Relaxed structures: Fm-3m Pb(100) on P4/nmm CaHCl(001)

5 cells of Pb(100) on 4 of CaHCl(001), with [031] along [100]; the film is strained by −2.9% and −2.9% in the plane and +5.3% along its normal. The learned potential PET-MAD placed the film on the substrate, for up to three pairs of terminations. DFT then relaxed up to 6 Å on each side of the interface, with the rest of the substrate held and the rest of the film rigid, and the same atoms of each slab alone.

The interface (Ca24Cl24H24Pb25), relaxed in r2SCAN+rVV10:
97
Lattice="7.6155 0 0 0 7.6155 0 0 0 46.08" pbc="T T F"
Cl 1.905 0.006 6.883
Cl 5.713 0.006 6.883
Cl 1.905 3.813 6.883
Cl 5.713 3.813 6.883
Ca 0.002 1.907 8.03
Ca 3.81 1.907 8.03
Ca 0.002 5.715 8.03
Ca 3.81 5.715 8.03
H 3.806 0.002 9.34
H 7.614 0.002 9.34
H 1.902 1.907 9.34
H 5.71 1.907 9.34
H 3.806 3.809 9.34
H 7.614 3.809 9.34
H 1.902 5.715 9.34
H 5.71 5.715 9.34
Ca 1.901 0.003 10.651
Ca 5.709 0.003 10.651
Ca 1.901 3.811 10.651
Ca 5.709 3.811 10.651
Cl 0 1.904 11.711
Cl 3.808 1.904 11.711
Cl 0 5.712 11.711
Cl 3.808 5.712 11.711
Cl 1.904 0 13.755
Cl 5.712 0 13.755
Cl 1.904 3.808 13.755
Cl 5.712 3.808 13.755
Ca 0 1.904 14.814
Ca 3.808 1.904 14.814
Ca 0 5.712 14.814
Ca 3.808 5.712 14.814
H 0 0 16.136
H 3.808 0 16.136
H 1.904 1.904 16.136
H 5.712 1.904 16.136
H 0 3.808 16.136
H 3.808 3.808 16.136
H 1.904 5.712 16.136
H 5.712 5.712 16.136
Ca 1.904 0 17.459
Ca 5.712 0 17.459
Ca 1.904 3.808 17.459
Ca 5.712 3.808 17.459
Cl 0 1.904 18.518
Cl 3.808 1.904 18.518
Cl 0 5.712 18.518
Cl 3.808 5.712 18.518
Cl 1.904 0 20.562
Cl 5.712 0 20.562
Cl 1.904 3.808 20.562
Cl 5.712 3.808 20.562
Ca 0 1.903 21.622
Ca 3.808 1.904 21.621
Ca 0 5.711 21.619
Ca 3.808 5.712 21.618
H 1.904 1.904 22.935
H 5.711 1.904 22.935
H 0 3.808 22.935
H 3.807 3.811 22.935
H 1.904 5.711 22.936
H 5.711 5.711 22.934
H 0 7.612 22.935
H 3.808 7.615 22.935
Ca 1.904 3.81 24.238
Ca 5.711 3.81 24.236
Ca 1.905 7.612 24.238
Ca 5.711 7.612 24.236
Cl 0 1.894 25.366
Cl 3.809 1.913 25.369
Cl 3.808 5.719 25.383
Cl 7.613 5.704 25.381
Pb 2.623 4.095 28.847
Pb 1.152 7.152 28.848
Pb 4.182 1.024 28.864
Pb 7.204 2.598 28.87
Pb 5.695 5.619 28.855
Pb 6.47 0.282 31.239
Pb 1.888 1.812 31.237
Pb 4.917 3.34 31.239
Pb 0.367 4.87 31.241
Pb 3.407 6.37 31.24
Pb 4.171 1.051 33.763
Pb 7.217 2.574 33.763
Pb 2.648 4.097 33.763
Pb 5.694 5.62 33.763
Pb 1.125 7.143 33.763
Pb 6.455 0.286 36.474
Pb 1.886 1.809 36.474
Pb 4.932 3.332 36.474
Pb 0.363 4.855 36.474
Pb 3.409 6.379 36.474
Pb 4.171 1.048 38.976
Pb 7.217 2.571 38.976
Pb 2.648 4.094 38.976
Pb 5.694 5.617 38.976
Pb 1.125 7.14 38.976

The strained slab of Fm-3m Pb(100) alone (Pb25), relaxed in r2SCAN+rVV10:
25
Lattice="7.6155 0 0 0 7.6155 0 0 0 24" pbc="T T F"
Pb 4.171 1.051 7.093
Pb 7.217 2.575 7.093
Pb 2.648 4.098 7.093
Pb 5.694 5.621 7.093
Pb 1.124 7.144 7.093
Pb 6.455 0.289 9.457
Pb 1.886 1.812 9.457
Pb 4.932 3.335 9.457
Pb 0.363 4.858 9.457
Pb 3.409 6.381 9.457
Pb 4.171 1.051 11.992
Pb 7.217 2.574 11.992
Pb 2.648 4.098 11.992
Pb 5.694 5.621 11.992
Pb 1.125 7.144 11.992
Pb 6.455 0.287 14.703
Pb 1.885 1.81 14.703
Pb 4.931 3.333 14.703
Pb 0.362 4.856 14.703
Pb 3.408 6.379 14.703
Pb 4.17 1.048 17.204
Pb 7.217 2.571 17.204
Pb 2.647 4.095 17.204
Pb 5.694 5.618 17.204
Pb 1.124 7.141 17.204
